Relaxed crystal structures

Ga17As15 (I-43m), relaxed in r2SCAN+rVV10:
{"group": "I-43m", "cell": {"a": 11.308}, "sites": [["Ga", "2a", 0, 0, 0], ["Ga", "8c", 0.1241, 0.1241, 0.1241], ["Ga", "24g", 0.3755, 0.3755, 0.1257], ["As", "6b", 0, 0.5, 0.5], ["As", "24g", 0.2504, 0.2504, 0.0005]]}

Ga5As4 (I-4m2), relaxed in r2SCAN+rVV10:
{"group": "I-4m2", "cell": {"a": 3.956, "c": 52.215}, "sites": [["Ga", "2a", 0, 0, 0], ["Ga", "4f", 0, 0.5, 0.0315], ["As", "4e", 0, 0, 0.5591], ["Ga", "4f", 0, 0.5, 0.5864], ["As", "4e", 0, 0, 0.1138], ["Ga", "4f", 0, 0.5, 0.1409], ["As", "4e", 0, 0, 0.6682], ["Ga", "4f", 0, 0.5, 0.6955], ["As", "4e", 0, 0, 0.2227], ["Ga", "2c", 0, 0.5, 0.25]]}

Ga32As31 (P-43m), relaxed in r2SCAN+rVV10:
{"group": "P-43m", "cell": {"a": 11.25}, "sites": [["Ga", "4e", 0.1114, 0.1114, 0.1114], ["Ga", "4e", 0.625, 0.625, 0.625], ["Ga", "12i", 0.3733, 0.3733, 0.1251], ["Ga", "12i", 0.8751, 0.8751, 0.6257], ["As", "1b", 0.5, 0.5, 0.5], ["As", "3c", 0, 0.5, 0.5], ["As", "3d", 0.5, 0, 0], ["As", "12i", 0.246, 0.246, 0.0003], ["As", "12i", 0.2496, 0.2496, 0.5]]}

GaAs (P31m), relaxed in r2SCAN+rVV10:
{"group": "P31m", "cell": {"a": 13.838, "c": 9.754}, "sites": [["Ga", "3c", 0.4992, 0, 0], ["Ga", "2b", "1/3", "2/3", 0.0004], ["Ga", "6d", 0.1676, 0.3253, -0.0086], ["As", "3c", 0.501, 0, 0.2518], ["As", "2b", "1/3", "2/3", 0.2512], ["As", "6d", 0.1701, 0.3357, 0.2466], ["Ga", "3c", 0.2003, 0, 0.3535], ["Ga", "3c", 0.6669, 0, 0.3415], ["Ga", "6d", 0.1667, 0.5013, 0.3362], ["As", "3c", 0.1634, 0, 0.5927], ["As", "3c", 0.6667, 0, 0.5899], ["As", "6d", 0.1669, 0.4995, 0.5862], ["Ga", "3c", 0.3337, 0, 0.6719], ["Ga", "3c", 0.8301, 0, 0.6862], ["Ga", "6d", 0.3343, 0.5008, 0.6704], ["As", "3c", 0.3316, 0, 0.9215], ["As", "3c", 0.8539, 0, 0.9323], ["As", "6d", 0.3331, 0.4997, 0.9202]]}

Ga37As34 (P3), relaxed in r2SCAN+rVV10:
{"group": "P3", "cell": {"a": 13.777, "c": 9.787}, "sites": [["Ga", "1a", 0, 0, -0.0165], ["Ga", "1b", "1/3", "2/3", 0.02], ["Ga", "1c", "2/3", "1/3", 0.0192], ["Ga", "3d", 0.4997, -0.0005, 0.0182], ["Ga", "3d", 0.1667, 0.3353, 0.0205], ["Ga", "3d", 0.3347, 0.166, 0.0209], ["Ga", "1b", "1/3", "2/3", 0.2672], ["As", "1c", "2/3", "1/3", 0.2686], ["As", "3d", 0.4981, 0.0004, 0.268], ["As", "3d", 0.1611, 0.3235, 0.2693], ["As", "3d", 0.324, 0.1615, 0.2694], ["Ga", "3d", 0.1414, -0.001, 0.3461], ["Ga", "3d", 0.6659, -0.0001, 0.3479], ["Ga", "3d", 0.169, 0.4981, 0.3485], ["Ga", "3d", 0.4962, 0.166, 0.3512], ["As", "3d", 0.1645, -0.0001, 0.5971], ["As", "3d", 0.6668, 0.0002, 0.599], ["As", "3d", 0.166, 0.4989, 0.6001], ["As", "3d", 0.4997, 0.1668, 0.6008], ["Ga", "3d", 0.3326, 0, 0.6824], ["Ga", "3d", 0.8336, 0, 0.6831], ["Ga", "3d", 0.3334, 0.5, 0.6829], ["Ga", "3d", 0.4995, 0.3334, 0.6849], ["As", "3d", 0.333, 0.0001, 0.933], ["As", "3d", 0.8298, 0, 0.935], ["As", "3d", 0.3334, 0.5003, 0.9331], ["As", "3d", 0.4999, 0.3333, 0.935]]}

Ga38As33 (P31m), no spin, relaxed in r2SCAN+rVV10:
{"group": "P31m", "cell": {"a": 13.746, "c": 9.855}, "sites": [["Ga", "1a", 0, 0, -0.046], ["Ga", "2b", "1/3", "2/3", -0.0063], ["Ga", "3c", 0.5008, 0, -0.0092], ["Ga", "6d", 0.1669, 0.3358, -0.0044], ["Ga", "2b", "1/3", "2/3", 0.2361], ["As", "3c", 0.4994, 0, 0.2403], ["As", "6d", 0.1609, 0.3245, 0.2435], ["Ga", "3c", 0.1408, 0, 0.3222], ["Ga", "3c", 0.667, 0, 0.3221], ["Ga", "6d", 0.1664, 0.4966, 0.3293], ["As", "3c", 0.1648, 0, 0.5722], ["As", "3c", 0.6673, 0, 0.5711], ["As", "6d", 0.1653, 0.4988, 0.5768], ["Ga", "3c", 0.3319, 0, 0.6607], ["Ga", "3c", 0.8335, 0, 0.6582], ["Ga", "6d", 0.333, 0.4986, 0.6581], ["As", "3c", 0.3328, 0, 0.9092], ["As", "3c", 0.8292, 0, 0.9093], ["As", "6d", 0.3331, 0.5, 0.9057]]}

Ga38As33 (P31m), relaxed in r2SCAN+rVV10:
{"group": "P31m", "cell": {"a": 13.746, "c": 9.853}, "sites": [["Ga", "1a", 0, 0, -0.046], ["Ga", "2b", "1/3", "2/3", -0.006], ["Ga", "3c", 0.5008, 0, -0.0092], ["Ga", "6d", 0.1671, 0.336, -0.0044], ["Ga", "2b", "1/3", "2/3", 0.2364], ["As", "3c", 0.4995, 0, 0.2403], ["As", "6d", 0.1609, 0.3245, 0.2435], ["Ga", "3c", 0.1407, 0, 0.3219], ["Ga", "3c", 0.667, 0, 0.3225], ["Ga", "6d", 0.1663, 0.4965, 0.3294], ["As", "3c", 0.1648, 0, 0.5721], ["As", "3c", 0.6674, 0, 0.5715], ["As", "6d", 0.1653, 0.4988, 0.577], ["Ga", "3c", 0.3318, 0, 0.6609], ["Ga", "3c", 0.8336, 0, 0.6584], ["Ga", "6d", 0.333, 0.4986, 0.6582], ["As", "3c", 0.3328, 0, 0.9093], ["As", "3c", 0.8292, 0, 0.9096], ["As", "6d", 0.3332, 0.5001, 0.9059]]}

Ga37As34 (P3m1), relaxed in r2SCAN+rVV10:
{"group": "P3m1", "cell": {"a": 11.897, "c": 13.169}, "sites": [["Ga", "1a", 0, 0, -0.025], ["Ga", "1b", "1/3", "2/3", 0.0006], ["Ga", "1c", "2/3", "1/3", -0.0022], ["Ga", "6e", 0.3374, 0.0015, 0.001], ["Ga", "1b", "1/3", "2/3", 0.1797], ["As", "1c", "2/3", "1/3", 0.1841], ["As", "6e", 0.3295, -0.0006, 0.1868], ["Ga", "3d", 0.1011, -0.1011, 0.246], ["Ga", "3d", 0.4405, -0.4405, 0.2517], ["Ga", "3d", 0.7778, -0.7778, 0.2476], ["As", "3d", 0.1096, -0.1096, 0.4334], ["As", "3d", 0.4452, -0.4452, 0.4372], ["As", "3d", 0.7773, -0.7773, 0.4341], ["Ga", "1a", 0, 0, 0.5027], ["Ga", "1b", "1/3", "2/3", 0.4999], ["Ga", "1c", "2/3", "1/3", 0.4991], ["Ga", "6e", 0.3328, 0.0009, 0.4976], ["As", "1a", 0, 0, 0.6886], ["As", "1b", "1/3", "2/3", 0.6861], ["As", "1c", "2/3", "1/3", 0.6853], ["As", "6e", 0.3326, 0.0004, 0.6842], ["Ga", "3d", 0.1116, -0.1116, 0.7493], ["Ga", "3d", 0.4453, -0.4453, 0.7473], ["Ga", "3d", 0.7779, -0.7779, 0.7486], ["As", "3d", 0.1138, -0.1138, 0.9377], ["As", "3d", 0.4443, -0.4443, 0.9326], ["As", "3d", 0.7778, -0.7778, 0.9349]]}

Ga38As33 (P-4m2), relaxed in r2SCAN+rVV10:
{"group": "P-4m2", "cell": {"a": 3.98, "c": 100.509}, "sites": [["As", "1a", 0, 0, 0], ["Ga", "2g", 0, 0.5, 0.0141], ["As", "2f", 0.5, 0.5, 0.0282], ["Ga", "2g", 0, 0.5, -0.0422], ["As", "2e", 0, 0, 0.0563], ["Ga", "2g", 0, 0.5, 0.0704], ["As", "2f", 0.5, 0.5, 0.0845], ["Ga", "2g", 0, 0.5, -0.0986], ["As", "2e", 0, 0, 0.1126], ["Ga", "2g", 0, 0.5, 0.1267], ["As", "2f", 0.5, 0.5, 0.1408], ["Ga", "2g", 0, 0.5, -0.1549], ["As", "2e", 0, 0, 0.169], ["Ga", "2g", 0, 0.5, 0.183], ["As", "2f", 0.5, 0.5, 0.1971], ["Ga", "2g", 0, 0.5, -0.2112], ["As", "2e", 0, 0, 0.2253], ["Ga", "2g", 0, 0.5, 0.2394], ["As", "2f", 0.5, 0.5, 0.2534], ["Ga", "2g", 0, 0.5, -0.2675], ["As", "2e", 0, 0, 0.2816], ["Ga", "2g", 0, 0.5, 0.2957], ["As", "2f", 0.5, 0.5, 0.3098], ["Ga", "2g", 0, 0.5, -0.3238], ["As", "2e", 0, 0, 0.3379], ["Ga", "2g", 0, 0.5, 0.352], ["As", "2f", 0.5, 0.5, 0.3661], ["Ga", "2g", 0, 0.5, -0.3802], ["As", "2e", 0, 0, 0.3942], ["Ga", "2g", 0, 0.5, 0.4083], ["As", "2f", 0.5, 0.5, 0.4224], ["Ga", "2g", 0, 0.5, -0.4365], ["As", "2e", 0, 0, 0.4506], ["Ga", "2g", 0, 0.5, 0.4649], ["Ga", "2f", 0.5, 0.5, 0.4811], ["Ga", "2g", 0, 0.5, 0.5008]]}

Ga38As33 (P31m), relaxed in r2SCAN+rVV10:
{"group": "P31m", "cell": {"a": 13.741, "c": 9.737}, "sites": [["Ga", "3c", 0.504, 0, 0], ["Ga", "2b", "1/3", "2/3", 0.0004], ["Ga", "6d", 0.157, 0.3159, -0.0018], ["As", "1a", 0, 0, 0.2247], ["As", "3c", 0.5018, 0, 0.2511], ["As", "2b", "1/3", "2/3", 0.2502], ["As", "6d", 0.1652, 0.3318, 0.2508], ["Ga", "3c", 0.1619, 0, 0.3304], ["Ga", "3c", 0.6691, 0, 0.336], ["Ga", "6d", 0.166, 0.5, 0.3337], ["As", "3c", 0.1663, 0, 0.5847], ["As", "3c", 0.6689, 0, 0.5885], ["As", "6d", 0.1668, 0.5008, 0.5843], ["Ga", "3c", 0.3342, 0, 0.6677], ["Ga", "3c", 0.8357, 0, 0.673], ["Ga", "6d", 0.3323, 0.4991, 0.6701], ["As", "3c", 0.3365, 0, 0.9174], ["Ga", "3c", 0.8853, 0, 0.9375], ["As", "6d", 0.3254, 0.4916, 0.92]]}
